Relaxed structures from a DFT study of an O vacancy in a stack of amorphous Ta2O5 between TiN(001) electrodes with 5.2 more O per nm²

They can include metastable forms and reference structures, such as a clean host or a free molecule. Learned potentials proposed many of the starting structures, and made any amorphous part.

A periodic cell (N65O111Ta40Ti65), relaxed in r2SCAN:
281
Lattice="10.79 0 0 0 10.79 0 -1.1909 1.031 29.9205" pbc="T T T"
Ti 10.453 7.913 0.047
Ti 7.972 9.634 0.018
Ti 9.657 1.369 0.06
Ti 7.141 2.929 0.094
Ti 0.615 3.805 0.102
Ti 6.361 7.157 0.099
Ti 1.354 10.452 0.147
N 2.629 4.225 0.22
N 0.109 5.896 0.248
N 8.415 7.522 0.245
N 7.572 0.889 0.309
N 0.979 1.746 0.299
N 5.073 2.546 0.262
N 9.238 3.36 0.301
N 6.784 5.02 0.276
N 4.238 6.747 0.254
N 1.814 8.399 0.287
N 5.948 9.228 0.28
N 10.074 10.033 0.29
N 3.425 0.108 0.387
Ti 5.512 0.495 0.397
N 5.515 0.492 2.34
N 9.669 1.32 2.335
N 7.165 2.973 2.31
N 0.539 3.817 2.293
Ti 2.619 4.224 2.324
N 4.682 4.645 2.293
Ti 6.771 5.057 2.32
N 8.834 5.462 2.324
Ti 0.111 5.885 2.317
N 2.191 6.297 2.304
Ti 4.249 6.706 2.304
N 6.341 7.117 2.288
Ti 8.42 7.522 2.334
N 10.492 7.951 2.296
Ti 1.805 8.359 2.33
N 3.856 8.789 2.33
N 8.004 9.611 2.32
Ti 10.077 10.024 2.345
N 1.35 10.445 2.312
Ti 7.632 0.902 2.39
Ti 0.961 1.748 2.358
N 3.023 2.16 2.375
Ti 5.058 2.606 2.37
Ti 9.246 3.411 2.35
Ti 5.922 9.16 2.373
Ti 3.396 10.871 2.395
Ti 5.52 0.483 4.421
Ti 0.529 3.819 4.446
N 2.61 4.225 4.432
N 0.11 5.879 4.432
N 4.268 6.706 4.439
Ti 6.345 7.119 4.43
N 1.772 8.368 4.433
Ti 1.354 10.439 4.439
N 7.591 0.901 4.484
Ti 9.656 1.324 4.478
N 0.945 1.732 4.458
Ti 3.03 2.154 4.526
N 5.101 2.565 4.474
Ti 7.171 2.982 4.478
N 9.246 3.395 4.465
Ti 4.683 4.639 4.45
N 6.757 5.05 4.47
Ti 8.828 5.463 4.457
Ti 2.187 6.293 4.472
N 8.411 7.534 4.454
Ti 10.48 7.942 4.465
Ti 3.853 8.776 4.484
N 5.929 9.193 4.465
Ti 8.003 9.611 4.469
N 10.071 10.031 4.454
N 3.435 10.858 4.481
Ti 2.619 4.226 6.545
Ti 0.075 5.87 6.54
Ti 4.307 6.677 6.549
Ti 1.768 8.382 6.526
N 5.52 0.484 6.597
Ti 7.593 0.896 6.586
N 9.652 1.321 6.64
Ti 0.919 1.703 6.558
N 3.029 2.14 6.624
Ti 5.139 2.571 6.589
Ti 9.228 3.41 6.591
N 0.529 3.805 6.589
N 4.693 4.625 6.621
Ti 6.763 5.066 6.614
N 8.818 5.469 6.605
N 2.188 6.289 6.592
N 6.337 7.115 6.601
Ti 8.373 7.517 6.586
N 10.473 7.953 6.588
N 3.851 8.767 6.58
Ti 5.937 9.194 6.573
N 8.001 9.613 6.627
Ti 10.069 10.042 6.556
N 1.356 10.44 6.587
Ti 3.44 10.849 6.565
N 7.178 2.982 6.652
N 0.969 1.709 8.607
Ti 3.021 2.132 8.612
N 9.273 3.431 8.63
N 2.612 4.205 8.582
N 0.098 5.877 8.614
N 4.263 6.669 8.642
N 8.382 7.527 8.643
N 1.747 8.355 8.568
N 5.914 9.186 8.591
N 3.431 10.856 8.65
N 7.591 0.898 8.701
N 5.117 2.542 8.682
N 6.745 5.074 8.729
Ti 2.184 6.271 8.717
Ti -0.269 7.97 8.698
Ti 3.82 8.726 8.683
N 10.067 10.052 8.652
Ti 0.529 3.829 8.779
Ti 9.693 1.302 8.882
Ti 7.207 2.989 8.866
Ti 7.993 9.618 8.888
Ti 1.338 10.443 8.918
Ti 5.526 0.465 8.955
Ti 4.629 4.596 8.973
Ti 6.286 7.126 9.02
Ti 8.847 5.528 9.078
O 3.625 8.779 10.521
O 0.683 3.699 10.594
O 2.167 6.154 10.647
O -0.321 8.007 10.572
O 7.545 3.122 10.727
O 7.745 9.538 10.748
O 1.597 10.456 10.69
O 5.253 10.996 10.704
O 9.991 1.452 10.774
O 4.279 4.281 10.787
O 6.15 7.416 10.812
O 9.006 5.808 10.883
O 3.216 1.699 11.191
Ta 3.448 10.416 11.354
Ta 0.187 2.477 11.959
Ta 9.837 7.184 12.047
Ta 6.704 8.77 12.108
Ta 3.948 3.079 12.251
Ta 2.163 5.66 12.371
O 5.772 2.753 12.531
Ta 7.593 3.377 12.557
O 4.762 9.471 12.638
O 9.594 3.422 12.716
O 2.053 3.708 12.703
O 0.362 5.999 12.824
O 8.156 7.74 12.81
O -0.057 8.692 13.019
O 2.904 7.199 13.112
O 0.745 1.061 13.165
O 2.564 10.013 13.176
O 4.204 4.989 13.331
O 7.074 5.067 13.267
O 7.023 10.267 13.334
O 5.578 7.544 13.72
O 7.803 2.094 13.968
Ta 0.601 10.107 13.987
O 3.846 2.069 14.055
Ta 3.743 8.612 14.07
O 9.486 10.609 14.246
Ta 5.648 5.727 14.353
Ta 7.798 11.181 14.752
O 1.776 8.535 14.995
O 5.633 4.048 15.508
O 4.141 6.745 15.55
O 4.274 9.675 15.592
O 5.989 1.033 15.736
Ta 4.573 2.492 15.667
O 9.786 7.958 15.794
O 6.998 6.363 15.923
O 7.054 9.553 15.945
O 0.526 10.406 15.943
O 3.055 3.535 16.187
O 0.971 5.92 16.296
O 8.857 1.005 16.548
Ta 8.079 8.005 16.521
O 0.559 2.697 16.58
Ta 0.882 7.766 16.555
Ta 0.042 1.038 17.125
Ta 5.339 10.319 17.072
O 4.161 1.337 17.317
Ta 1.714 4.341 17.271
Ta 4.129 6.934 17.389
O 7.607 3.289 17.502
O 2.563 8.049 17.501
O 5.418 8.363 17.663
Ta 7.162 5.126 17.788
O 5.366 5.551 17.93
O 8.489 6.54 17.89
O 2.879 5.562 18.032
O 8.506 8.99 18.033
O 1.532 11.284 18.234
O 0.116 7.928 18.327
O 6.67 11.152 18.253
Ta 8.046 1.634 18.353
O 3.999 10.142 18.646
O 2.522 3.022 18.723
O 0.416 4.323 18.741
O 9.874 1.25 18.79
Ta 3.069 1.233 19.059
Ta 9.344 7.836 19.46
O 7.287 5.035 19.598
O 7.95 2.359 20.09
O 7.391 7.921 20.161
Ta 3.499 9.063 20.192
O 4.534 1.276 20.339
Ta 1.105 3.55 20.321
O 3.284 7.25 20.407
O 9.303 6.351 20.562
O 1.849 1.768 20.725
O 2.181 10.172 20.83
O 9.598 9.136 20.86
O 2.28 4.777 20.955
O 7.046 10.635 21.097
O -0.525 3.406 21.233
Ta 7.293 6.278 21.23
O 5.446 5.882 21.289
O 4.694 9.485 21.482
Ta 8.421 3.058 21.85
Ta 5.557 0.835 21.941
Ta 8.03 9.285 21.924
Ta 3.62 5.858 22.001
O 6.62 2.282 22.303
O 7.952 4.768 22.322
Ta 1.996 11.486 22.502
O 7.431 7.607 22.662
O 3.972 1.398 22.944
O 4.009 4.335 23.002
O 1.926 6.159 23.081
O 4.234 7.349 23.103
O 0.359 11.066 23.145
O 9.095 2.185 23.35
O 1.803 2.459 23.263
O 8.732 10.168 23.371
O 2.815 9.968 23.503
O 5.86 10.311 23.454
Ta 4.431 9.096 23.755
Ta 3.337 2.982 24.323
Ta 9.634 11.537 24.509
Ta 1.402 6.034 24.837
O 0.455 7.71 24.963
O 5.154 3.105 25.232
O 2.447 4.348 25.185
O -0.199 5.131 25.391
O 4.617 8.654 25.543
O 0.251 1.431 25.598
O 2.959 1.555 25.654
O 8.296 1.252 25.816
O 7.915 4.274 25.85
O 9.543 10.026 25.9
O 5.514 5.913 25.998
O 2.659 6.898 25.957
O 1.309 9.886 26.302
Ta 6.13 4.173 26.357
O 9.248 7.232 26.409
Ta -0.066 8.597 26.553
Ta 9.217 5.435 26.704
Ta 4.324 7.135 26.796
Ta 1.665 11.712 26.86
Ta 8.792 11.192 27.487
O 1.893 2.55 28.047
O 7.671 5.996 28.035
O 0.818 7.652 28.031
O 5.855 3.734 28.113
O 3.665 5.861 28.125
O 7.073 10.701 28.127
O -0.053 11.48 28.149
O 8.551 2.203 28.211
O -0.605 4.837 28.166
O 5.039 8.172 28.178
O 9.388 9.26 28.167
O 2.736 10.585 28.174
Ti 1.854 3.082 29.736
Ti 7.625 6.389 29.749
Ti 1.02 7.42 29.814
Ti 2.693 9.941 29.821
Ti 3.472 5.654 29.906

A periodic cell (N65O111Ta40Ti65), relaxed in r2SCAN:
281
Lattice="10.79 0 0 0 10.79 0 -1.1909 1.031 29.9205" pbc="T T T"
Ti 7.977 9.634 0.02
Ti 9.661 1.37 0.062
Ti 7.145 2.93 0.093
Ti 0.62 3.806 0.105
Ti 6.365 7.16 0.095
Ti 10.46 7.914 0.051
N 2.635 4.228 0.219
N 8.42 7.523 0.247
Ti 1.361 10.454 0.15
N 7.576 0.89 0.31
N 0.985 1.747 0.301
N 5.078 2.548 0.261
N 9.242 3.361 0.302
N 6.789 5.023 0.274
N 0.115 5.896 0.251
N 4.244 6.748 0.252
N 1.819 8.398 0.29
N 5.952 9.229 0.281
N 10.079 10.033 0.29
N 3.429 0.11 0.389
Ti 5.516 0.495 0.398
N 5.519 0.494 2.341
N 9.672 1.322 2.336
N 7.169 2.974 2.31
N 0.544 3.818 2.295
Ti 2.625 4.225 2.324
N 4.686 4.646 2.295
Ti 6.773 5.059 2.32
N 8.838 5.464 2.325
Ti 0.116 5.885 2.32
N 2.195 6.298 2.306
Ti 4.254 6.706 2.306
N 6.344 7.118 2.287
Ti 8.423 7.522 2.336
N 10.495 7.952 2.299
Ti 1.809 8.36 2.332
N 3.86 8.789 2.331
N 8.007 9.612 2.321
Ti 10.081 10.025 2.346
N 1.354 10.446 2.314
Ti 3.4 0.083 2.397
Ti 7.635 0.904 2.391
Ti 0.965 1.75 2.36
N 3.027 2.162 2.376
Ti 5.062 2.609 2.37
Ti 9.249 3.413 2.352
Ti 5.926 9.16 2.374
Ti 5.522 0.485 4.423
Ti 0.532 3.821 4.448
N 2.613 4.227 4.434
N 0.113 5.881 4.435
N 4.27 6.707 4.441
Ti 6.348 7.121 4.431
N 1.775 8.369 4.436
Ti 1.357 10.441 4.441
N 7.593 0.902 4.486
Ti 9.658 1.325 4.479
N 0.947 1.734 4.46
Ti 3.032 2.156 4.528
N 5.103 2.567 4.475
Ti 7.173 2.984 4.479
N 9.248 3.397 4.467
Ti 4.686 4.641 4.454
N 6.759 5.052 4.471
Ti 8.83 5.464 4.459
Ti 2.19 6.294 4.474
N 8.413 7.536 4.456
Ti 10.482 7.943 4.467
Ti 3.855 8.777 4.486
N 5.931 9.194 4.466
Ti 8.005 9.612 4.47
N 10.073 10.032 4.456
N 3.437 10.86 4.483
Ti 2.62 4.228 6.548
Ti 0.076 5.872 6.544
Ti 1.768 8.383 6.529
N 5.521 0.485 6.599
Ti 7.594 0.898 6.588
N 9.653 1.323 6.642
Ti 0.92 1.705 6.56
N 3.03 2.142 6.626
Ti 5.14 2.572 6.591
Ti 9.229 3.412 6.593
N 0.53 3.807 6.592
N 4.694 4.627 6.625
Ti 6.764 5.068 6.616
N 8.82 5.471 6.608
N 2.189 6.291 6.595
Ti 4.308 6.68 6.552
N 6.338 7.117 6.602
Ti 8.375 7.519 6.589
N 10.475 7.955 6.593
N 3.852 8.769 6.583
Ti 5.938 9.196 6.574
N 8.002 9.615 6.628
Ti 10.07 10.044 6.558
N 1.357 10.442 6.589
Ti 3.442 10.851 6.567
N 7.179 2.984 6.653
N 0.968 1.711 8.609
Ti 3.022 2.133 8.615
N 9.272 3.433 8.633
N 2.611 4.207 8.584
N 0.098 5.879 8.619
N 4.264 6.672 8.645
N 8.381 7.53 8.646
N 1.747 8.356 8.572
N 5.913 9.188 8.594
N 7.591 0.9 8.703
N 5.117 2.542 8.683
N 6.745 5.076 8.73
Ti 2.185 6.273 8.724
Ti -0.269 7.972 8.704
Ti 3.819 8.729 8.687
N 10.068 10.053 8.654
N 3.431 10.859 8.65
Ti 0.529 3.83 8.784
Ti 9.693 1.304 8.884
Ti 7.207 2.988 8.87
Ti 7.993 9.621 8.891
Ti 1.338 10.446 8.92
Ti 5.524 0.466 8.962
Ti 4.632 4.599 8.968
Ti 6.284 7.13 9.025
Ti 8.844 5.53 9.078
O 3.62 8.786 10.526
O 0.679 3.694 10.596
O -0.326 8.013 10.581
O 7.537 3.123 10.732
O 2.169 6.157 10.655
O 7.739 9.543 10.75
O 1.592 10.462 10.693
O 5.249 10.993 10.71
O 9.986 1.451 10.777
O 4.286 4.283 10.782
O 6.142 7.422 10.816
O 8.996 5.812 10.886
O 3.215 1.704 11.189
Ta 3.439 10.42 11.364
Ta 0.181 2.475 11.965
Ta 9.824 7.187 12.051
Ta 6.692 8.783 12.11
Ta 3.941 3.09 12.246
Ta 2.151 5.668 12.381
O 5.765 2.767 12.545
Ta 7.586 3.387 12.561
O 9.589 3.427 12.715
O 2.047 3.714 12.701
O 4.747 9.481 12.65
O 0.345 5.995 12.822
O 8.142 7.751 12.811
O -0.064 8.682 13.044
O 2.871 7.21 13.134
O 0.727 1.059 13.179
O 2.542 10.01 13.185
O 4.193 5.006 13.329
O 7.065 5.078 13.274
O 7.012 10.28 13.332
O 5.559 7.557 13.727
O 3.825 2.079 14.045
O 7.803 2.104 13.969
Ta 0.586 10.104 14.006
Ta 3.726 8.619 14.085
O 9.472 10.609 14.257
Ta 5.643 5.742 14.355
Ta 7.782 11.192 14.755
O 1.77 8.55 15.047
O 5.611 4.073 15.516
O 4.115 6.771 15.559
O 4.25 9.698 15.595
O 5.968 1.055 15.719
Ta 4.549 2.516 15.654
O 9.768 7.994 15.845
O 6.98 6.389 15.924
O 7.033 9.573 15.951
O 0.5 10.402 15.967
O 3.025 3.562 16.169
O 0.936 5.987 16.37
O 8.842 1.016 16.55
Ta 8.052 8.025 16.547
O 0.537 2.723 16.562
Ta 0.859 7.835 16.63
Ta 0.02 1.065 17.118
Ta 5.319 10.342 17.07
O 4.141 1.366 17.292
Ta 1.687 4.366 17.269
Ta 4.119 6.943 17.398
O 7.608 3.308 17.494
O 2.552 8.073 17.61
O 5.39 8.391 17.664
Ta 7.162 5.144 17.808
O 8.467 6.565 17.911
O 2.878 5.565 18.028
O 5.369 5.592 17.956
O 8.435 9.015 18.071
O 6.64 11.195 18.237
O 1.518 11.311 18.22
Ta 8.032 1.659 18.354
O 0.066 8.026 18.389
O 3.968 10.181 18.64
O 2.51 3.042 18.701
O 0.4 4.313 18.746
O 9.869 1.286 18.786
Ta 3.06 1.262 19.026
Ta 9.275 7.908 19.523
O 7.289 5.015 19.608
O 7.933 2.374 20.09
Ta 3.384 9.029 20.119
O 7.307 7.91 20.185
O 4.54 1.345 20.3
Ta 1.085 3.512 20.318
O 3.262 7.211 20.413
O 9.26 6.384 20.58
O 1.859 1.737 20.709
O 2.068 10.097 20.823
O 2.258 4.739 20.954
O 9.469 9.152 20.954
O 7.023 10.644 21
O -0.537 3.382 21.236
Ta 7.275 6.275 21.239
O 5.428 5.832 21.27
O 4.588 9.508 21.383
Ta 5.551 0.819 21.849
Ta 8.405 3.049 21.862
Ta 3.611 5.813 21.971
Ta 7.876 9.315 22.029
O 6.618 2.244 22.306
O 7.941 4.753 22.332
Ta 1.999 11.402 22.49
O 7.391 7.567 22.698
O 4.017 1.26 22.965
O 4.007 4.281 22.973
O 1.944 6.136 23.085
O 4.254 7.315 23.072
O 1.858 2.394 23.235
O 0.364 11.039 23.161
O 6 10.106 23.267
O 9.104 2.199 23.368
O 8.705 10.202 23.398
O 2.802 9.882 23.478
Ta 4.453 9.048 23.686
Ta 3.352 2.95 24.313
Ta 9.642 11.553 24.522
Ta 1.42 6.019 24.841
O 0.481 7.697 24.97
O 5.171 3.087 25.219
O 2.46 4.315 25.167
O -0.182 5.123 25.401
O 4.657 8.632 25.482
O 0.266 1.441 25.605
O 2.979 1.533 25.658
O 8.304 1.253 25.829
O 7.927 4.269 25.855
O 2.688 6.88 25.948
O 9.557 10.03 25.908
O 5.533 5.901 25.997
O 1.318 9.884 26.302
Ta 6.14 4.158 26.35
O 9.257 7.231 26.396
Ta -0.056 8.594 26.55
Ta 9.226 5.435 26.705
Ta 4.353 7.143 26.779
Ta 1.678 11.708 26.863
Ta 8.804 11.186 27.498
O 1.903 2.55 28.047
O 7.686 6.005 28.038
O 0.826 7.65 28.029
O 5.863 3.732 28.109
O 3.686 5.872 28.117
O 7.079 10.698 28.13
O 8.559 2.201 28.216
O -0.598 4.839 28.169
O 5.045 8.185 28.166
O 9.396 9.253 28.17
O 2.743 10.581 28.179
O -0.043 11.476 28.154
Ti 1.86 3.084 29.736
Ti 7.631 6.392 29.752
Ti 1.024 7.419 29.814
Ti 2.697 9.938 29.827
Ti 3.481 5.661 29.893

A periodic cell (N65O111Ta40Ti65), relaxed in HSE06:
281
Lattice="10.79 0 0 0 10.79 0 -1.1909 1.031 29.9205" pbc="T T T"
Ti 4.641 4.646 0.021
Ti 9.64 1.383 0.092
Ti 7.11 2.905 0.134
Ti 0.628 3.823 0.125
Ti 6.352 7.191 0.133
Ti 10.442 7.914 0.084
Ti 7.968 9.661 0.065
Ti 1.327 10.436 0.174
N 7.565 0.895 0.337
N 0.969 1.753 0.334
N 5.068 2.545 0.3
N 9.23 3.364 0.338
N 2.618 4.229 0.254
N 6.778 5.024 0.315
N 0.094 5.9 0.281
N 4.234 6.748 0.289
N 8.403 7.528 0.281
N 1.804 8.416 0.318
N 5.941 9.234 0.308
N 10.076 10.038 0.322
N 3.425 0.116 0.428
Ti 5.524 0.49 0.444
N 9.661 1.323 2.345
N 7.159 2.974 2.325
N 0.529 3.825 2.305
Ti 2.594 4.204 2.349
N 4.669 4.647 2.299
Ti 6.778 5.084 2.329
N 8.829 5.467 2.327
Ti 0.077 5.907 2.342
N 2.182 6.304 2.323
Ti 4.269 6.682 2.332
N 6.329 7.12 2.288
N 10.484 7.956 2.306
N 3.85 8.796 2.337
N 7.997 9.619 2.337
N 1.341 10.449 2.307
Ti 3.344 0.109 2.422
N 5.508 0.5 2.354
Ti 7.647 0.908 2.43
Ti 0.952 1.725 2.376
N 3.016 2.172 2.379
Ti 5.041 2.648 2.405
Ti 9.25 3.428 2.368
Ti 8.384 7.513 2.352
Ti 1.822 8.398 2.363
Ti 5.891 9.137 2.404
Ti 10.11 10.022 2.371
Ti 5.553 0.469 4.434
N 2.609 4.232 4.424
N 0.097 5.879 4.426
N 4.257 6.718 4.442
Ti 6.349 7.154 4.417
N 1.757 8.367 4.433
Ti 1.333 10.425 4.427
N 7.581 0.908 4.482
Ti 9.599 1.345 4.471
N 0.934 1.745 4.456
Ti 3.046 2.169 4.536
N 5.092 2.567 4.465
Ti 7.142 2.945 4.48
N 9.231 3.4 4.463
Ti 0.539 3.866 4.453
Ti 4.652 4.659 4.451
N 6.745 5.052 4.469
Ti 8.851 5.446 4.458
Ti 2.147 6.294 4.468
N 8.409 7.54 4.455
Ti 10.475 7.903 4.463
Ti 3.845 8.762 4.478
N 5.925 9.194 4.468
Ti 7.989 9.66 4.464
N 10.055 10.035 4.457
N 3.432 10.854 4.478
Ti 7.595 0.896 6.539
Ti 0.909 1.668 6.532
Ti 2.594 4.187 6.513
Ti 0.038 5.889 6.506
Ti 4.339 6.647 6.518
Ti 1.783 8.43 6.493
Ti 5.894 9.174 6.547
Ti 10.098 10.042 6.532
Ti 3.39 10.882 6.542
N 5.515 0.485 6.583
N 9.64 1.322 6.629
N 3.019 2.148 6.604
Ti 5.127 2.6 6.551
N 7.172 2.983 6.641
Ti 9.213 3.428 6.576
N 0.516 3.811 6.578
N 4.68 4.626 6.615
Ti 6.771 5.082 6.611
N 8.813 5.474 6.599
N 2.18 6.285 6.573
N 6.322 7.119 6.594
Ti 8.332 7.507 6.571
N 10.467 7.959 6.573
N 3.839 8.765 6.568
N 7.99 9.616 6.611
N 1.344 10.439 6.583
N 1.735 8.362 8.532
N 0.971 1.703 8.56
Ti 3.032 2.15 8.559
N 5.099 2.545 8.644
N 9.26 3.436 8.593
N 2.6 4.2 8.551
N 0.084 5.882 8.585
N 4.26 6.674 8.608
N 8.368 7.521 8.602
N 5.897 9.176 8.551
N 10.063 10.054 8.603
N 3.405 10.862 8.611
N 7.58 0.902 8.676
Ti 0.537 3.839 8.73
N 6.74 5.084 8.681
Ti 2.167 6.262 8.677
Ti -0.257 7.954 8.658
Ti 3.791 8.7 8.655
Ti 9.639 1.307 8.824
Ti 7.181 2.958 8.84
Ti 7.994 9.649 8.845
Ti 5.528 0.452 8.894
Ti 4.596 4.609 8.929
Ti 1.324 10.462 8.888
Ti 8.847 5.529 9.032
Ti 6.276 7.15 8.983
O 0.684 3.653 10.541
O -0.332 8.03 10.52
O 3.606 8.782 10.474
O 2.168 6.151 10.614
O 1.597 10.47 10.641
O 5.233 10.985 10.637
O 9.942 1.43 10.709
O 7.511 3.126 10.687
O 4.277 4.262 10.738
O 7.723 9.55 10.702
O 9.013 5.822 10.812
O 6.141 7.424 10.758
O 3.222 1.686 11.212
Ta 3.448 10.419 11.306
Ta 0.141 2.443 11.878
Ta 9.83 7.205 11.99
Ta 6.698 8.779 12.057
Ta 3.94 3.099 12.218
Ta 2.146 5.68 12.338
O 5.756 2.748 12.505
Ta 7.566 3.354 12.521
O 9.566 3.391 12.649
O 4.75 9.468 12.593
O 2.066 3.748 12.66
O 8.142 7.734 12.732
O 0.344 6.013 12.761
O -0.08 8.693 12.981
O 0.714 1.041 13.079
O 2.88 7.2 13.122
O 2.558 10.004 13.139
O 4.224 5.005 13.284
O 7.077 5.04 13.254
O 7.017 10.23 13.325
O 5.565 7.541 13.674
O 7.788 2.054 13.91
Ta 0.594 10.112 13.941
Ta 3.74 8.622 14.034
O 3.844 2.119 14.054
O 9.468 10.579 14.236
Ta 5.647 5.73 14.312
Ta 7.795 11.161 14.73
O 1.726 8.562 14.986
O 5.613 4.05 15.472
O 4.157 6.739 15.51
O 4.285 9.653 15.567
O 5.976 1.018 15.725
Ta 4.577 2.491 15.661
O 9.801 7.962 15.787
O 0.572 10.578 15.841
O 7.011 6.369 15.904
O 7.07 9.552 15.944
O 3.068 3.499 16.238
O 0.993 5.864 16.277
O 8.857 1.042 16.516
Ta 0.89 7.696 16.529
Ta 8.094 7.999 16.507
O 0.537 2.764 16.62
Ta 0.047 1.085 17.103
Ta 5.329 10.317 17.061
O 4.173 1.308 17.328
Ta 1.752 4.331 17.319
Ta 4.143 6.943 17.341
O 2.565 8.022 17.436
O 7.592 3.292 17.506
O 5.413 8.366 17.644
Ta 7.16 5.129 17.768
O 5.37 5.558 17.88
O 8.5 6.523 17.863
O 2.908 5.581 18.029
O 8.512 8.957 18.026
O 6.675 11.137 18.234
O 1.532 11.331 18.225
Ta 8.041 1.623 18.33
O 0.124 7.878 18.285
O 3.995 10.115 18.658
O 9.846 1.199 18.757
O 2.561 3.026 18.773
O 0.474 4.343 18.797
Ta 3.075 1.217 19.075
Ta 9.363 7.799 19.436
O 7.255 5.066 19.575
O 7.974 2.335 20.076
O 7.434 7.91 20.178
Ta 3.544 9.089 20.255
O 4.529 1.213 20.37
Ta 1.15 3.565 20.369
O 9.318 6.322 20.532
O 3.285 7.295 20.479
O 1.868 1.773 20.743
O 9.661 9.099 20.824
O 2.211 10.195 20.843
O 2.312 4.792 21.017
O -0.494 3.37 21.247
Ta 7.314 6.256 21.228
O 7.069 10.58 21.207
O 5.465 5.91 21.344
O 4.715 9.505 21.565
Ta 8.446 3.01 21.837
Ta 8.126 9.238 21.925
Ta 5.556 0.812 21.988
Ta 3.639 5.882 22.069
O 6.632 2.257 22.279
O 7.972 4.722 22.274
Ta 2.005 11.511 22.521
O 7.523 7.574 22.659
O 3.973 1.435 22.964
O 4.018 4.372 23.072
O 1.939 6.184 23.137
O 4.248 7.378 23.156
O 0.372 11.101 23.156
O 9.076 2.126 23.348
O 1.813 2.477 23.282
O 8.794 10.103 23.398
O 2.809 9.997 23.531
O 5.799 10.372 23.564
Ta 4.41 9.125 23.82
Ta 3.329 2.988 24.361
Ta 9.636 11.508 24.538
Ta 1.395 6.036 24.882
O 0.463 7.711 25.038
O 2.419 4.34 25.209
O 5.136 3.126 25.288
O -0.211 5.145 25.439
O 0.248 1.405 25.624
O 4.572 8.66 25.604
O 2.938 1.573 25.697
O 8.315 1.247 25.847
O 7.896 4.307 25.903
O 9.538 10.022 25.947
O 2.654 6.863 26.013
O 5.504 5.924 26.07
Ta 6.116 4.184 26.407
O 1.298 9.89 26.365
O 9.245 7.24 26.461
Ta -0.071 8.601 26.616
Ta 9.212 5.45 26.747
Ta 4.31 7.143 26.848
Ta 1.65 11.714 26.901
Ta 8.785 11.195 27.525
O 1.888 2.541 28.108
O 7.68 6.009 28.098
O 0.803 7.664 28.094
O 5.848 3.742 28.158
O -0.613 4.847 28.207
O 3.654 5.87 28.182
O 5.025 8.175 28.225
O 9.381 9.272 28.212
O 2.712 10.593 28.23
O 7.074 10.715 28.18
O -0.065 11.492 28.183
O 8.539 2.199 28.259
Ti 1.864 3.067 29.785
Ti 7.62 6.376 29.799
Ti 1.003 7.438 29.873
Ti 2.683 9.955 29.867
